Relaxed structures from a DFT study of these cases:
- the reaction Zn(NH3)* + NH3(g) → Zn(NH3)2* at a top Zn atom (originally bonded to 4 F and 1 O) on fluorinated wurtzite ZnO(10-10), with 11.9 F per nm²
- the reaction Zn(NH3)2* + 2 F* → Zn vacancy + ZnF2(NH3)2(g) at a top Zn atom (originally bonded to 4 F and 1 O) on fluorinated wurtzite ZnO(10-10), with 11.9 F per nm²
- the reaction Zn* + 2 F* + 2 NH3(g) → Zn vacancy + ZnF2(NH3)2(g) at a top Zn atom (originally bonded to 4 F and 1 O) on fluorinated wurtzite ZnO(10-10), with 11.9 F per nm²
- a top Zn atom (originally bonded to 4 F and 1 O) carrying 1 NH3 on fluorinated wurtzite ZnO(10-10), with 11.9 F per nm²
- a top Zn atom (originally bonded to 4 F and 1 O) carrying 2 NH3 on fluorinated wurtzite ZnO(10-10), with 11.9 F per nm²
- the reaction Zn* + 2 F* → Zn vacancy + ZnF2(g) at a top Zn atom (originally bonded to 4 F and 1 O) on fluorinated wurtzite ZnO(10-10), with 11.9 F per nm²

They can include metastable forms and reference structures, such as a clean host or a free molecule. Learned potentials proposed many of the starting structures, and made any amorphous part.

A slab (32 F, 6 H, 2 N, 48 O and 64 Zn atoms), relaxed in r2SCAN+rVV10 with the first 72 atoms held:
152
Lattice="12.232 0 0 -5.4269 10.9622 0 0 0 32.5" pbc="T T F"
F 7.604 2.604 6
F 3.189 5.344 6
F -1.225 8.085 6
F 6.592 10.825 6
F 5.708 0.108 6.566
F 1.293 2.848 6.566
F 9.11 5.589 6.566
F 4.696 8.329 6.566
Zn 0.763 1.065 7.164
Zn 8.58 3.806 7.164
Zn 4.166 6.546 7.164
Zn -0.249 9.287 7.164
Zn 6.806 1.475 7.353
Zn 2.391 4.216 7.353
Zn -2.023 6.957 7.353
Zn 5.794 9.697 7.353
O 2.419 0.333 7.753
O 10.237 3.073 7.753
O 5.822 5.814 7.753
O 1.407 8.554 7.753
F 8.484 0.379 7.923
F 4.069 3.119 7.923
F -0.345 5.86 7.923
F 7.472 8.6 7.923
O 11.643 0.29 8.563
Zn 10.093 1.431 8.645
O 7.228 3.031 8.563
Zn 5.678 4.171 8.645
O 2.813 5.771 8.563
Zn 1.264 6.912 8.645
O -1.601 8.512 8.563
Zn -3.151 9.652 8.645
Zn 3.641 1.34 8.679
Zn -0.774 4.081 8.679
Zn 7.043 6.822 8.679
Zn 2.629 9.562 8.679
F 5.519 0.695 8.988
F 1.105 3.436 8.988
F 8.922 6.176 8.988
F 4.507 8.917 8.988
Zn 12.2 0.006 10.413
Zn 7.785 2.747 10.413
Zn 3.371 5.487 10.413
Zn -1.044 8.228 10.413
O 9.46 1.704 10.505
O 5.045 4.444 10.505
O 0.63 7.185 10.505
O -3.784 9.925 10.505
O 3.331 1.725 10.573
O -1.083 4.466 10.573
O 6.734 7.206 10.573
O 2.319 9.947 10.573
Zn 6.114 0.017 10.766
Zn 1.699 2.757 10.766
Zn -2.716 5.498 10.766
Zn 5.102 8.238 10.766
Zn 9.171 0.023 11.44
Zn 10.832 2.724 11.447
Zn 4.756 2.763 11.44
Zn 0.342 5.504 11.44
Zn 6.417 5.465 11.447
Zn -4.073 8.244 11.44
Zn 2.002 8.205 11.447
Zn -2.412 10.946 11.447
O 0.27 1.677 11.48
O 6.446 1.766 11.519
O 8.087 4.417 11.48
O 2.031 4.507 11.519
O -2.384 7.247 11.519
O 3.673 7.158 11.48
O -0.742 9.898 11.48
O 5.433 9.988 11.519
O 8.615 0.364 13.321
Zn 0.845 1.337 13.347
O 4.219 3.075 13.313
O 10.301 3.054 13.287
Zn 8.617 4.057 13.321
O -0.211 5.813 13.312
O 5.927 5.821 13.31
Zn 4.262 6.856 13.342
O 1.473 8.588 13.305
O 2.492 0.263 13.359
Zn 6.978 1.444 13.366
Zn 2.566 4.118 13.378
Zn -1.866 6.918 13.393
O 7.655 8.591 13.363
Zn -0.266 9.556 13.391
Zn 5.986 9.622 13.37
Zn 3.937 1.312 14.119
Zn -0.541 4.097 14.135
Zn 1.235 6.83 14.083
O 5.615 0.343 14.213
O 9.018 5.727 14.202
Zn 7.388 6.846 14.186
O 4.479 8.632 14.194
O 11.636 0.381 14.27
Zn 9.968 1.406 14.277
O 1.132 3.094 14.271
O 7.225 3.128 14.322
Zn 5.538 4.157 14.308
O 2.881 5.82 14.309
Zn 2.787 9.67 14.263
O -1.522 8.506 14.425
Zn -3.197 9.552 14.52
F 6.142 6.947 15.825
F 3.264 1.925 15.88
F 0.72 7.28 15.912
F -1.271 4.268 15.973
F -3.668 7.51 15.954
Zn -0.031 0.248 16.113
O 9.378 1.816 16.1
Zn 9.439 5.629 16.122
Zn 4.684 8.269 16.066
Zn 0.566 10.933 16.13
Zn 1.426 2.819 16.186
Zn 7.814 2.981 16.157
O 5.015 4.436 16.159
Zn 3.43 5.601 16.187
O 2.298 9.969 16.218
O -3.918 10.121 16.285
Zn -0.952 8.34 16.481
O -1.041 10.197 16.654
F 6.314 1.833 16.933
F 5.269 9.988 16.877
Zn 8.936 0.181 17.078
O 0.186 1.808 17.132
F 2.416 4.186 17.121
O 8.08 4.632 17.147
O 3.552 7.243 17.137
Zn 6.279 5.468 17.317
F -1.684 6.746 17.298
Zn 1.98 8.208 17.28
Zn 10.709 2.544 17.381
Zn 4.481 2.996 17.389
Zn 7.919 8.592 17.437
Zn -2.519 10.926 17.543
F 0.446 8.465 18.237
F 6.93 7.165 18.277
F 3.569 1.615 18.374
F 9.372 1.086 18.661
F 5.509 4.171 18.69
F -1.753 3.804 18.77
F -3.214 9.454 18.769
Zn 8.71 4.55 19.009
H -2.305 6.689 19.081
H 8.189 2.194 19.569
H 6.777 3.114 19.594
N -2.972 6.313 19.765
H 8.5 6.984 19.837
N 7.749 3.058 19.909
H -2.492 6.272 20.657
H 7.752 3.032 20.921

A molecule (2 F, 6 H, 2 N and 1 Zn atoms), relaxed in r2SCAN+rVV10:
11
pbc="F F F"
Zn -0.719 0.18 -0.027
F -1.041 1.227 -1.483
F -1.571 -0.58 1.394
N 0.649 1.37 1.053
H 0.556 2.315 0.699
H 1.636 1.145 1.077
H 0.3 1.346 2.006
N -0.001 -1.53 -1.033
H -0.523 -2.32 -0.67
H 0.981 -1.773 -1.016
H -0.269 -1.381 -2
